Relaxed crystal structures

Sc2NiSi3 (P21/m), relaxed in r2SCAN:
{"group": "P2_1/m", "cell": {"a": 6.373, "b": 3.931, "c": 7.301, "beta": 90.86}, "sites": [["Sc", "2e", 0.0067, 0.25, 0.6918], ["Sc", "2e", 0.4997, 0.25, 0.8184], ["Ni", "2e", 0.1743, 0.25, 0.0799], ["Si", "2e", 0.6975, 0.25, 0.4103], ["Si", "2e", 0.8054, 0.25, 0.0813], ["Si", "2e", 0.2899, 0.25, 0.3823]]}
